Relaxed structures: amorphous SiO2/HfO2 with an oxide layer of 75% Cs and 25% Ca

Each slab has the added oxide between SiO2 below and HfO2 above. Learned potentials melted, quenched and relaxed it. DFT then relaxed only its middle, for up to 12 steps.

A slab (Ca2Cs6Hf24O101Si24), relaxed in r2SCAN:
157
Lattice="10.5 0 0 0 10.5 0 0 0 30" pbc="T T F"
O 8.595 2.858 5.234
O 0.786 3.398 5.41
O 10.207 0.818 5.498
O 5.875 2.416 5.555
O 2.65 5.409 5.572
O 3.262 2.797 5.709
Si 10.053 2.413 5.836
O 3.583 8.041 5.782
O 1.741 9.798 5.774
O 4.184 0.282 5.994
Si 7.246 3.088 6.135
Si 2.167 3.931 6.114
Si 4.482 1.883 6.239
O 9.866 8.601 6.192
O 5.073 6.066 6.346
Si 0.245 10.005 6.308
O 7.181 4.684 6.418
Si 3.532 6.531 6.386
O 7.477 7.368 6.384
Si 3.209 9.513 6.37
Si 6.567 6.095 6.921
Si 8.673 8.107 7.216
O 10.048 2.59 7.446
O 7.49 2.323 7.544
O 2.063 4.099 7.748
O 4.572 2.184 7.829
O 2.935 6.519 7.907
O 0.291 10.341 7.899
O 3.147 9.309 7.972
O 8.343 9.506 8.011
Si 8.811 2.454 8.466
O 6.499 6.269 8.542
O 8.938 7.068 8.486
Si 2.335 5.307 8.819
Si 9.527 10.202 8.908
O 8.967 1.125 9.344
Si 4.059 2.102 9.398
O 0.883 5.636 9.403
O 8.768 3.61 9.532
Si 7.748 6.647 9.533
Si 3.615 9.454 9.514
O 3.838 0.554 9.789
O 3.545 5.252 9.871
O 5.037 8.813 9.891
O 2.829 2.88 10.254
O 5.141 3.076 10.255
O 7.372 8.012 10.315
O 9.967 9.572 10.319
O 2.573 8.714 10.517
O 7.883 5.543 10.675
Si 3.913 4.037 10.843
Si 0.379 5.886 10.914
O 9.883 7.138 11.037
Si 8.64 4.154 11.085
Si 5.951 8.148 11.051
Cs 6.845 1.041 11.231
O 10.197 4.572 11.506
O 5.424 6.691 11.511
Si 9.944 8.632 11.643
O 1.701 6.351 11.698
Si 2.179 7.895 11.876
O 8.06 3.239 12.194
O 4.037 4.709 12.324
O 0.899 8.744 12.43
O 6.121 9.057 12.357
O 8.77 8.945 12.651
Si 4.497 6.28 12.771
O 3.424 7.559 12.856
Si 7.349 9.21 13.488
O 7.414 0.186 14.003
Cs 10.42 2.006 13.98
O 5.111 6.23 14.235
O 7.131 7.986 14.51
Cs 5.95 2.783 14.662
O 7.389 5.449 15.278
Si 6.394 6.686 15.267
O 3.037 2.417 15.5
Cs 2.958 8.515 16.063
Cs 2.717 5.085 16.218
O 5.871 7.198 16.69
Cs 8.245 10.232 16.669
O 4.671 0.18 16.921
O 1.274 0.295 17.043
Ca 8.735 5.961 16.972
O 0.265 6.862 16.993
Hf 3.006 1.366 17.06
O 1.973 2.398 18.525
O 7.13 5.544 18.562
O 4.341 1.855 18.706
Hf 5.42 0.012 18.813
O 9.89 1.867 18.829
O 9.695 5.141 18.816
O 1.727 5.272 18.814
O 4.431 5.507 18.753
O 1.699 8.742 18.765
O 4.353 8.686 18.774
O 9.682 8.848 18.76
Hf 0.555 7.039 18.929
Hf 0.515 10.462 18.889
Ca 5.766 3.621 18.959
Hf 5.748 7.071 18.992
O 6.896 9.028 19.015
O 7.03 1.258 19.069
Hf 0.567 3.639 19.3
O 1.926 0.229 20.291
Hf 8.461 1.915 20.306
Hf 8.28 5.311 20.303
Hf 3.158 5.371 20.331
Hf 8.419 8.671 20.334
Hf 3.062 8.768 20.319
Hf 3.131 1.988 20.356
O 7.307 3.58 20.462
O 7.155 7.035 20.557
O 1.977 7.057 20.566
O 9.428 0.041 20.736
O 4.5 0.091 20.698
O 9.712 7.062 20.682
O 1.905 3.6 20.774
O 4.428 3.596 20.794
O 9.751 3.566 20.847
O 4.497 7.101 20.784
O 8.552 1.836 22.446
O 3.298 5.333 22.45
O 8.546 5.335 22.447
O 8.55 8.827 22.45
O 3.301 1.83 22.452
O 3.3 8.834 22.453
O 0.577 1.829 22.648
O 5.829 1.83 22.639
O 5.825 5.33 22.64
O 5.827 8.831 22.641
O 0.575 5.33 22.652
O 0.577 8.824 22.651
Hf 4.711 0.08 22.934
Hf 9.964 0.077 22.933
Hf 4.711 3.579 22.931
Hf 9.963 3.579 22.934
Hf 4.711 7.08 22.93
Hf 9.961 7.077 22.94
Hf 2.048 1.827 24.037
Hf 7.298 1.83 24.029
Hf 2.049 5.328 24.038
Hf 7.295 5.329 24.031
Hf 2.049 8.826 24.04
Hf 7.296 8.829 24.032
O 3.342 0.082 24.409
O 8.59 0.083 24.4
O 3.342 3.579 24.404
O 8.589 3.582 24.402
O 3.345 7.08 24.406
O 8.59 7.079 24.411
O 0.9 0.076 24.463
O 6.15 0.08 24.458
O 0.9 3.578 24.464
O 6.148 3.58 24.457
O 0.902 7.077 24.47
O 6.149 7.08 24.455

A slab (Ca2Cs6Hf24O101Si24), relaxed in r2SCAN:
157
Lattice="10.5 0 0 0 10.5 0 0 0 30" pbc="T T F"
O 2.804 2.815 5.326
O 8.186 3.61 5.307
O 4.209 0.537 5.537
O 5.684 2.677 5.473
O 0.268 4.088 5.647
O 9.304 6.249 5.564
O 7.726 0.898 5.691
O 0.856 7.983 5.749
Si 4.201 2.12 5.899
Si 7.235 2.443 5.982
Si 9.264 4.665 5.981
O 8.827 8.846 5.99
O 6.186 9.282 5.97
O 3.549 8.567 6.057
Si 1.425 3.113 6.218
Si 9.853 7.605 6.3
Si 4.667 9.713 6.358
Si 7.643 9.903 6.383
O 0.707 1.694 6.612
Si 2.077 8.446 6.732
O 1.689 9.894 7.337
O 4.124 2.274 7.505
O 8.797 4.752 7.535
O 7.365 2.613 7.604
O 1.978 3.761 7.603
Si 0.971 0.713 7.894
O 10.065 7.369 7.926
O 4.688 10.034 7.946
O 2.145 7.383 7.965
O 7.71 10.076 7.993
Si 2.926 2.761 8.472
Si 7.881 3.848 8.522
O 10.11 0.345 8.657
O 1.993 1.491 8.902
Si 0.854 7.152 8.93
O 6.174 7.771 8.886
O 6.74 4.963 9.016
Si 8.664 10.418 9.22
O 1.028 5.578 9.258
Si 5.129 9.04 9.277
O 3.146 3.744 9.736
O 8.844 3.614 9.819
Si 6.651 6.443 9.759
O 3.868 8.184 9.952
O 8.696 9.125 10.13
O 8.188 1.082 10.206
Si 1.986 4.754 10.257
O 0.367 7.797 10.31
O 8.175 6.658 10.376
O 5.739 9.925 10.479
Si 9.271 7.808 10.788
O 5.491 6.351 10.931
O 0.81 3.839 10.994
O 2.827 5.893 11.074
Si 4.006 7.053 11.14
Si 9.686 3.759 11.175
O 4.114 1.43 11.252
Si 5.216 0.433 11.748
Si 8.153 1.097 11.829
O 9.224 2.398 12.106
Cs 1.63 0.888 12.226
O 6.633 1.193 12.269
O 9.285 4.697 12.448
O 9.506 7.905 12.363
O 3.753 7.685 12.581
O 9.031 10.476 12.566
O 4.774 10.016 13.047
Si 8.879 9.036 13.414
Si 9.489 3.454 13.669
Cs 1.107 6.287 13.654
O 7.459 8.558 13.813
Si 4.098 8.761 13.85
O 0.49 3.34 14.044
Cs 6.571 5.777 14.004
O 2.605 9.301 14.401
O 8.255 3.267 14.595
O 10.014 9.175 14.604
O 4.778 7.94 14.972
Hf 1.112 9.361 15.741
Cs 3.674 1.93 15.901
Cs 3.54 5.721 16.307
Cs 7.369 8.644 16.5
Ca 7.514 2.554 16.654
O 6.173 0.781 16.831
O 1.061 7.807 16.835
O 1.058 0.386 16.918
O 5.954 4.014 16.965
Hf 5.708 0.721 18.691
O 4.462 2.421 18.718
O 1.772 2.546 18.701
O 9.746 2.546 18.652
O 1.846 5.749 18.672
O 9.845 5.825 18.724
O 7.144 5.899 18.686
O 4.454 9.544 18.66
Hf 0.507 0.863 18.831
O 4.527 5.846 18.811
Hf 0.576 7.448 18.822
O 10.122 9.374 18.76
Hf 5.894 4.277 18.919
O 7.054 2.304 19.001
Ca 5.867 7.717 19.122
Hf 0.669 4.182 19.207
O 7.221 10.03 19.329
O 2.144 7.88 19.961
O 2.018 0.462 20.084
Hf 8.413 5.95 20.245
Hf 3.246 2.44 20.263
Hf 8.505 2.589 20.324
Hf 3.245 5.933 20.277
Hf 8.729 9.294 20.334
Hf 3.4 9.449 20.334
O 2.049 4.181 20.645
O 7.337 4.231 20.566
O 7.506 7.706 20.56
O 9.663 0.748 20.657
O 4.555 4.131 20.736
O 10.004 7.582 20.697
O 4.582 0.719 20.777
O 9.864 4.14 20.769
O 4.488 7.675 20.843
O 3.431 2.418 22.427
O 8.682 2.426 22.43
O 3.437 5.923 22.426
O 8.684 5.922 22.432
O 3.435 9.429 22.431
O 8.686 9.422 22.431
O 0.71 2.423 22.627
O 5.96 2.421 22.624
O 0.712 5.921 22.62
O 5.962 5.924 22.628
O 0.712 9.422 22.628
O 5.964 9.423 22.622
Hf 4.845 0.671 22.915
Hf 10.098 0.672 22.915
Hf 4.849 4.172 22.91
Hf 10.096 4.172 22.915
Hf 4.85 7.674 22.912
Hf 10.098 7.671 22.915
Hf 2.183 2.421 24.014
Hf 7.431 2.421 24.014
Hf 2.184 5.92 24.01
Hf 7.435 5.921 24.018
Hf 2.184 9.422 24.016
Hf 7.433 9.422 24.014
O 1.035 0.673 24.442
O 3.477 0.674 24.39
O 6.284 0.671 24.441
O 8.725 0.674 24.386
O 1.037 4.175 24.44
O 3.478 4.171 24.38
O 6.286 4.172 24.439
O 8.727 4.174 24.39
O 1.037 7.669 24.441
O 3.478 7.674 24.382
O 6.287 7.676 24.442
O 8.728 7.672 24.388

A slab (Ca2Cs6Hf24O101Si24), relaxed in r2SCAN:
157
Lattice="10.5 0 0 0 10.5 0 0 0 30" pbc="T T F"
O 7.322 1.73 5.312
O 6.641 9.567 5.392
O 9.236 10.458 5.421
O 0.609 8.67 5.537
O 7.77 4.581 5.63
O 7.495 7.1 5.578
O 1.306 0.767 5.781
O 10.034 6.24 5.843
Si 7.697 0.242 5.864
O 2.22 6.694 6.037
O 4.83 7.526 5.98
Si 6.352 8.117 6.124
Si 0.179 10.134 6.075
Si 7.357 3.101 6.219
Si 8.454 5.959 6.22
O 3.028 2.708 6.251
O 4.219 4.967 6.34
Si 0.727 7.261 6.338
Si 3.73 6.478 6.604
O 5.844 3.1 6.836
Si 1.938 1.7 6.953
Si 4.263 3.494 7.007
O 8.655 2.882 7.147
O 7.672 0.173 7.499
O 6.643 8.289 7.707
O 0.143 10.117 7.706
O 0.671 2.4 7.754
O 8.443 6.073 7.853
O 0.541 7.594 7.938
O 2.887 0.908 8.039
O 5.234 0.535 8.24
O 3.634 6.554 8.202
Si 9.725 2.888 8.335
Si 7.491 9.409 8.507
O 3.903 3.24 8.599
Si 4.089 1.568 8.842
Si 0.024 8.908 8.786
O 10.012 4.357 8.969
O 8.904 8.808 9.039
Si 9.08 5.677 9.325
O 9.28 1.806 9.458
Si 5.091 10.085 9.602
Si 3.882 7.095 9.719
O 4.245 8.712 9.697
O 6.652 9.738 9.889
O 0.906 9.397 10.009
O 10.214 6.564 10.144
O 4.263 0.864 10.342
O 7.756 5.581 10.252
O 5.083 6.252 10.43
O 2.441 6.944 10.508
Si 9.035 1.544 11.023
Si 0.939 6.847 11.189
Si 6.466 5.745 11.283
O 7.452 1.728 11.365
O 9.566 0.071 11.515
Si 0.568 9.762 11.592
O 6.22 4.146 11.681
O 9.783 2.772 11.809
Cs 2.614 2.796 11.954
O 0.484 8.156 12.07
O 1.148 5.642 12.272
O 1.579 0.094 12.426
Si 6.62 2.743 12.386
O 6.666 6.695 12.515
O 9.205 5.29 12.99
O 5.435 1.976 13.058
Si 9.288 3.634 13.091
Cs 6.97 9.719 13.247
O 7.846 3.064 13.527
Si 0.242 5.401 13.632
Cs 3.55 7.268 13.716
O 0.18 3.756 13.988
O 0.658 6.368 14.744
Ca 7.698 6.716 14.791
Cs 3.445 0.353 14.87
Cs 10.423 0.673 15.491
O 5.634 6.269 15.554
Cs 5.616 3.477 15.69
O 8.898 8.546 16.026
O 4.633 8.685 15.969
O 1.334 8.798 16.007
O 8.86 5.61 16.263
Hf 0.082 7.424 16.37
Si 5.329 7.415 16.638
O 6.658 7.711 17.563
O 1.483 6.71 17.82
Ca 2.907 9.071 17.753
O 1.711 0.597 17.921
O 4.324 6.901 17.893
O 7.069 0.287 17.967
O 4.343 0.544 18.015
O 7.128 3.561 18.004
O 9.539 0.224 18.123
O 9.621 3.489 18.111
O 1.842 3.703 18.103
O 4.316 3.748 18.171
Hf 8.476 5.2 18.162
O 9.466 7.254 18.212
Hf 8.273 9.05 18.199
Hf 8.255 1.891 18.592
Hf 2.999 1.995 18.604
Hf 2.93 5.379 18.558
O 6.824 5.608 19.422
Hf 5.619 0.191 19.531
O 1.526 8.894 19.545
Hf 0.503 0.148 19.575
Hf 5.741 3.775 19.599
Hf 5.646 7.323 19.613
Hf 0.451 3.663 19.667
Hf 0.423 7.231 19.662
O 6.906 8.931 19.739
O 6.805 1.956 19.941
O 1.622 5.449 20.038
O 9.578 5.359 19.979
O 4.382 8.952 19.98
O 9.555 8.98 20.045
O 9.572 1.934 20.125
O 1.598 1.952 20.054
O 4.336 1.982 20.131
O 4.339 5.504 20.091
O 0.228 0.206 21.745
O 5.478 0.206 21.735
O 0.227 3.704 21.742
O 5.475 3.709 21.735
O 0.229 7.209 21.741
O 5.477 7.205 21.733
O 2.95 0.209 21.928
O 8.203 0.206 21.935
O 2.946 3.706 21.927
O 8.201 3.708 21.935
O 2.951 7.207 21.935
O 8.199 7.21 21.93
Hf 4.066 1.958 22.214
Hf 9.318 1.958 22.227
Hf 4.064 5.456 22.217
Hf 9.314 5.46 22.22
Hf 4.066 8.959 22.215
Hf 9.318 8.957 22.226
Hf 1.485 0.206 23.326
Hf 6.73 0.205 23.321
Hf 1.48 3.705 23.325
Hf 6.727 3.706 23.321
Hf 1.48 7.207 23.326
Hf 6.727 7.206 23.32
O 0.186 1.958 23.703
O 2.63 1.957 23.744
O 5.434 1.959 23.688
O 7.875 1.957 23.748
O 0.182 5.461 23.693
O 2.624 5.453 23.745
O 5.43 5.457 23.692
O 7.872 5.459 23.744
O 0.188 8.956 23.701
O 2.631 8.96 23.744
O 5.434 8.958 23.689
O 7.876 8.955 23.748

A slab (Ca2Cs6Hf24O101Si24), relaxed in r2SCAN:
157
Lattice="10.5 0 0 0 10.5 0 0 0 30" pbc="T T F"
O 2.17 0.05 5.246
O 9.89 1.242 5.206
O 4.675 0.869 5.272
O 7.197 1.579 5.449
O 4.207 8.718 5.608
O 5.341 3.475 5.727
Si 0.76 0.581 5.899
Si 3.661 10.243 5.876
Si 5.706 1.906 5.991
O 4.379 6.017 5.986
O 2.787 3.875 6.088
Si 8.631 1.666 6.199
Si 4.265 4.461 6.441
Si 4.683 7.5 6.598
O 0.191 9.733 6.606
O 1.183 1.843 6.824
O 8.65 3.185 6.788
O 0.354 4.46 6.756
O 6.298 7.531 6.86
Si 1.56 3.396 7.035
O 8.454 5.859 7.163
O 8.646 0.603 7.441
Si 9.352 4.511 7.392
O 3.704 10.429 7.501
O 5.608 1.663 7.608
Si 7.62 7.162 7.747
O 8.622 8.437 7.744
Si 9.533 9.768 7.748
O 3.813 7.754 7.954
O 4.452 4.374 8.065
Si 4.726 0.668 8.531
O 2.054 3.38 8.581
O 9.582 4.357 8.988
Si 3.227 4.378 9.147
O 7 6.823 9.211
O 10.275 9.569 9.191
O 2.732 5.873 9.415
Si 3.253 7.409 9.415
O 5.712 10.235 9.454
O 3.769 1.304 9.663
O 10.407 6.855 9.684
O 2.061 8.372 9.828
O 7.26 3.443 10.203
Si 10.003 5.378 10.185
Si 0.419 8.397 10.212
O 4.571 7.501 10.393
Si 6.158 7.203 10.536
O 3.651 3.713 10.563
Si 3.101 2.199 10.804
O 1.53 2.057 10.969
O 0.605 4.533 11.013
Si 6.28 10.111 10.971
O 6.822 8.583 11.145
O 8.72 5.488 11.21
O 7.251 0.877 11.306
O 9.495 2.32 11.348
Si 7.894 2.382 11.331
Si 7.342 4.655 11.355
O 6.224 5.841 11.472
O 0.18 8.575 11.736
Si 0.443 3.045 11.755
O 5.149 10.149 12.193
O 3.752 1.817 12.277
O 7.405 3.47 12.528
Si 4.196 0.544 13.094
O 0.757 3.235 13.266
Cs 3.597 4.563 13.585
Cs 0.078 6.41 13.725
O 3.775 0.244 14.531
Cs 0.615 0.921 14.94
Cs 5.935 8.024 14.886
O 6.409 4.607 15.382
O 8.326 6.582 15.587
Si 7.635 5.257 16.185
O 3.742 5.535 16.17
O 8.778 4.143 16.538
O 4.694 2.559 16.558
O 10.382 9.043 16.575
Cs 2.637 7.964 16.71
Cs 7.903 1.336 16.922
O 5.097 9.771 16.89
O 0.702 3.186 17.006
Hf 5.023 4.466 16.969
O 0.108 5.942 17.149
Hf 3.981 0.85 17.162
Hf 9.202 7.729 17.161
Si 10.197 4.389 17.345
O 7.5 8.727 17.437
O 2.057 0.898 17.578
O 6.847 5.656 17.595
Hf 6.115 9.388 18.755
Hf 1.071 2.257 18.895
O 4.69 0.651 18.983
O 9.907 1.114 19.03
O 10.023 4.151 18.978
O 4.856 4.681 19.009
O 4.809 7.708 19.03
O 9.814 7.714 19.069
Ca 0.635 9.679 19.102
Ca 1.012 6.1 19.487
Hf 6.189 6.228 19.528
O 7.343 0.148 19.636
O 2.279 3.689 19.581
O 2.146 8.207 19.611
O 7.061 8.042 20.076
O 1.986 0.885 20.185
O 7.835 5.712 20.434
O 7.747 2.707 20.589
Hf 8.773 0.975 20.702
Hf 3.728 4.368 20.721
Hf 3.611 7.712 20.743
Hf 3.803 0.823 20.794
Hf 9.031 4.124 20.821
Hf 8.872 7.661 20.824
O 2.597 5.986 20.969
O 5.082 6.054 21.235
O 4.622 9.519 21.229
O 9.774 9.53 21.171
O 10.277 2.539 21.274
O 4.613 2.575 21.271
O 10.149 6.058 21.3
O 3.653 0.794 22.92
O 8.903 0.791 22.913
O 3.662 4.287 22.919
O 8.913 4.281 22.915
O 3.655 7.796 22.923
O 8.907 7.791 22.916
O 0.931 0.792 23.114
O 6.181 0.79 23.116
O 0.94 4.288 23.107
O 6.19 4.289 23.107
O 0.933 7.79 23.114
O 6.182 7.792 23.117
Hf 5.069 2.541 23.402
Hf 10.319 2.54 23.399
Hf 5.073 6.038 23.404
Hf 10.324 6.036 23.398
Hf 5.066 9.542 23.408
Hf 10.318 9.541 23.4
Hf 2.402 0.792 24.504
Hf 7.654 0.789 24.5
Hf 2.406 4.288 24.502
Hf 7.657 4.286 24.498
Hf 2.404 7.791 24.505
Hf 7.657 7.788 24.501
O 1.254 2.544 24.929
O 3.697 2.541 24.877
O 6.507 2.542 24.928
O 8.947 2.535 24.873
O 1.26 6.038 24.927
O 3.701 6.039 24.872
O 6.512 6.037 24.928
O 8.951 6.035 24.866
O 1.255 9.541 24.927
O 3.695 9.546 24.88
O 6.507 9.54 24.93
O 8.947 9.541 24.871

A slab (Ca2Cs6Hf24O101Si24), relaxed in r2SCAN:
157
Lattice="10.5 0 0 0 10.5 0 0 0 30" pbc="T T F"
O 2.688 8.373 5.261
O 5.634 8.903 5.3
O 8.114 7.74 5.358
O 8.917 5.226 5.593
O 0.233 7.231 5.582
O 9.83 2.774 5.805
O 2.514 5.866 5.931
O 7.098 3.295 6.009
Si 9.237 6.753 6.021
Si 4.132 8.754 5.963
O 1.936 1.716 6.081
Si 1.753 7.309 6.108
Si 7.04 8.724 6.105
O 4.581 2.198 6.27
Si 8.638 3.799 6.306
O 4.945 4.82 6.251
O 7.721 10.191 6.324
Si 0.407 1.832 6.632
O 3.812 10.216 6.57
O 10.269 0.332 6.677
Si 5.612 3.394 6.674
Si 3.354 1.25 6.782
Si 3.883 5.871 6.826
O 4.424 7.41 6.851
Si 8.854 0.055 7.436
O 9.16 6.843 7.644
O 6.888 8.104 7.626
O 1.863 7.658 7.728
O 8.757 3.938 7.933
O 0.353 2.418 8.171
O 8.46 1.379 8.286
O 5.71 3.415 8.279
O 3.043 1.366 8.35
O 3.432 5.638 8.381
Si 8.254 7.881 8.498
O 9.001 9.326 8.481
Si 9.342 2.672 8.764
Si 2.546 6.866 9.006
O 1.267 6.063 9.706
Si 2.784 1.984 9.821
Si 5.488 3.466 9.916
O 7.979 7.458 10.01
O 3.299 7.772 10.01
O 3.963 3.016 10.154
O 9.207 2.707 10.333
Cs 5.356 9.404 10.316
O 1.52 2.878 10.353
O 6.302 2.286 10.732
O 5.79 4.848 10.75
O 2.699 0.646 10.763
O 10.08 0.169 11.051
Si 0.832 6.247 11.215
O 9.735 6.033 11.401
Si 9.504 1.645 11.528
Si 8.563 7.139 11.494
O 0.997 7.872 11.645
Si 1.352 3.267 11.92
Si 0.119 9.281 11.858
O 1.427 4.912 12.098
O 9.159 8.539 12.152
O 8.136 1.398 12.337
Si 6.742 2.248 12.317
Si 6.223 5.2 12.34
O 7.385 6.434 12.318
Si 2.459 0.627 12.375
O 10.455 2.597 12.447
O 2.373 2.252 12.768
O 6.967 3.782 12.787
O 1.172 10.153 12.808
O 3.704 10.412 13.034
O 5.744 1.469 13.329
O 6.133 9.311 13.329
O 5.269 5.737 13.467
Si 5.165 10.46 13.809
Ca 6.673 7.504 14.538
Cs 10.107 5.117 14.632
Cs 2.306 7.975 14.886
Cs 8.496 0.196 15.083
O 4.741 10.371 15.349
O 8.755 7.431 15.367
Cs 3.58 2.685 15.733
O 9.184 2.79 15.694
O 6.692 8.412 16.685
O 1.138 1.274 17.049
Cs 6.808 4.427 17.115
Hf 8.832 8.016 17.219
Hf 5.172 9.583 17.237
O 6.342 0.87 17.321
Hf 10.182 2.611 17.27
O 0.785 4.231 17.289
O 0.392 8.193 17.279
O 3.535 8.357 17.381
O 8.581 6.476 18.373
O 3.697 0.133 18.48
O 8.505 2.506 18.585
Hf 1.881 8.206 18.643
O 8.721 9.804 18.56
O 3.144 2.977 18.676
Hf 2.03 1.175 18.846
O 2.418 6.278 18.776
Hf 7.218 0.734 19.027
Hf 1.717 4.485 19.101
O 5.962 9.5 19.238
O 0.574 2.492 19.47
O 1.028 10.058 19.487
O 5.46 4.491 19.625
O 0.216 7.763 20.033
O 0.061 4.835 20.152
Ca 4.339 6.356 20.155
O 5.715 1.412 20.252
Hf 4.435 3.064 20.306
Hf 9.226 6.389 20.274
Hf 9.739 9.575 20.325
Hf 4.405 10.138 20.349
Hf 9.356 3.054 20.372
O 3.264 8.439 20.491
O 8.612 1.052 20.756
O 3.054 1.189 20.799
O 2.977 4.521 20.819
O 8.177 4.641 20.827
O 8.313 8.168 20.849
O 9.529 6.416 22.45
O 4.274 2.921 22.45
O 9.525 2.914 22.452
O 4.28 6.414 22.45
O 4.279 9.912 22.453
O 9.528 9.913 22.452
O 1.749 2.914 22.647
O 6.999 2.915 22.646
O 1.755 6.417 22.642
O 7.004 6.416 22.649
O 1.752 9.915 22.648
O 7.002 9.914 22.644
Hf 2.865 1.165 22.936
Hf 8.116 1.165 22.936
Hf 2.868 4.666 22.934
Hf 8.116 4.665 22.936
Hf 2.871 8.166 22.936
Hf 8.12 8.165 22.937
Hf 0.279 2.914 24.036
Hf 5.528 2.915 24.034
Hf 0.286 6.415 24.031
Hf 5.533 6.415 24.036
Hf 0.283 9.913 24.036
Hf 5.536 9.913 24.034
O 4.239 1.171 24.405
O 9.488 1.166 24.409
O 4.236 4.668 24.41
O 9.489 4.668 24.407
O 4.244 8.164 24.41
O 9.495 8.166 24.41
O 1.429 1.164 24.463
O 6.679 1.163 24.459
O 1.429 4.665 24.457
O 6.678 4.664 24.46
O 1.435 8.163 24.459
O 6.685 8.166 24.461

A slab (Ca2Cs6Hf24O101Si24), relaxed in r2SCAN:
157
Lattice="10.5 0 0 0 10.5 0 0 0 30" pbc="T T F"
O 5.563 3.87 5.194
O 8.309 4.967 5.208
O 2.836 3.386 5.428
O 0.028 6.51 5.468
O 0.514 9.245 5.584
O 0.252 3.848 5.692
O 1.137 1.319 5.886
Si 7.028 4.199 5.896
Si 9.777 5.136 5.93
O 6.629 0.207 6.088
O 9.182 0.542 6.107
O 7.637 2.713 6.104
Si 4.324 3.213 6.07
O 4.456 1.588 6.199
Si 1.472 2.885 6.165
O 4.326 9.26 6.248
Si 0.607 7.782 6.298
Si 0.201 0.11 6.419
Si 5.103 0.162 6.64
Si 7.81 1.194 6.604
O 2.194 7.564 6.616
O 6.644 5.121 7.191
Si 3.623 8.075 7.187
O 4.559 6.758 7.4
O 4.365 4.037 7.493
O 9.522 5.233 7.517
O 10.154 7.907 7.621
O 1.792 2.909 7.756
Si 5.218 5.362 7.959
O 0.399 10.289 8.04
O 5.194 0.178 8.248
O 7.838 1.337 8.206
O 3.38 8.829 8.612
Si 10.381 8.952 8.853
Si 9.44 4.82 9.068
Si 1.855 3.686 9.209
O 8.557 3.505 9.379
Si 4.309 9.905 9.391
O 0.444 4.426 9.529
Si 8.348 1.924 9.593
O 2.948 4.82 9.593
O 5.397 5.435 9.558
O 8.972 8.743 9.682
O 8.725 6.037 9.867
O 1.007 8.626 9.961
O 9.692 1.199 10.223
O 2.247 2.533 10.235
O 5.489 9.189 10.227
O 3.294 0.203 10.379
Si 4.196 5.076 10.621
O 7.167 1.646 10.653
Si 8.721 7.441 10.666
Si 2.62 1.393 11.277
O 7.311 7.718 11.445
O 4.725 3.858 11.538
O 3.797 6.33 11.533
Si 0.699 8.413 11.549
Si 10.137 0.758 11.74
O 10.023 7.269 11.669
Si 6.114 8.836 11.654
O 1.162 1.235 12.039
O 10.305 9.686 12.066
Si 7.252 1.196 12.199
O 2.094 8.187 12.297
O 3.683 1.694 12.442
O 6.813 10.135 12.361
O 4.898 8.372 12.614
O 8.861 1.301 12.659
Si 3.519 7.396 12.745
Si 4.722 2.897 12.905
O 6.251 2.153 13.008
Cs 6.61 5.637 13.779
O 3.409 6.915 14.211
O 4.426 3.58 14.261
Cs 10.316 3.679 14.922
Cs 5.186 10.071 15.281
Cs 0.527 7.272 15.571
O 8.48 5.625 15.704
Cs 8.858 0.537 16.748
Cs 3.743 5.64 16.756
O 0.63 2.409 17.328
O 3.786 9.051 17.279
Ca 2.07 0.217 17.417
O 0.426 9.272 17.387
Ca 7.811 5.864 17.663
O 1.668 6.903 18.769
O 5.992 7.286 18.864
O 2.866 1.61 18.97
O 9.057 7.253 18.999
O 9.002 2.023 19.116
Hf 0.349 3.187 19.077
O 9.095 4.533 19.052
O 5.838 4.574 19.089
Hf 4.199 8.667 19.135
O 5.773 2.07 19.194
O 2.263 4.236 19.184
Hf 0.433 8.492 19.236
O 5.917 9.83 19.15
O 9.074 9.786 19.264
O 2.252 9.541 19.373
Hf 4.026 3.127 19.66
Hf 7.444 3.191 19.707
Hf 7.497 8.512 19.673
O 3.897 6.987 20.354
O 0.605 1.77 20.493
Hf 2.07 5.882 20.479
Hf 5.672 5.941 20.617
Hf 2.31 0.57 20.697
Hf 5.752 0.655 20.741
Hf 9.29 0.667 20.699
Hf 9.282 5.912 20.708
O 0.401 7.093 20.923
O 0.392 4.546 21.032
O 7.437 7.042 21.023
O 7.486 1.802 21.117
O 4.048 4.575 21.13
O 0.442 9.838 21.113
O 4.106 9.791 21.052
O 4.022 1.855 21.172
O 7.481 4.546 21.173
O 7.447 9.805 21.218
O 2.224 0.456 22.802
O 5.729 0.453 22.802
O 9.227 0.457 22.803
O 2.233 5.706 22.816
O 5.732 5.705 22.816
O 9.234 5.71 22.822
O 2.228 3.179 23.007
O 5.731 3.178 23.004
O 9.23 3.183 23.011
O 2.232 8.426 22.999
O 5.731 8.424 23
O 9.231 8.429 23.008
Hf 0.481 4.297 23.303
Hf 3.98 4.294 23.296
Hf 7.48 4.296 23.301
Hf 0.482 9.544 23.284
Hf 3.981 9.543 23.282
Hf 7.48 9.542 23.286
Hf 2.227 1.704 24.39
Hf 5.729 1.704 24.389
Hf 9.227 1.704 24.392
Hf 2.234 6.96 24.397
Hf 5.731 6.958 24.398
Hf 9.233 6.961 24.404
O 0.476 0.409 24.759
O 3.979 0.411 24.754
O 7.477 0.41 24.759
O 0.478 2.851 24.825
O 3.978 2.852 24.82
O 7.477 2.851 24.823
O 0.488 5.663 24.779
O 3.984 5.663 24.771
O 7.481 5.663 24.776
O 0.485 8.107 24.818
O 3.982 8.108 24.818
O 7.479 8.106 24.82
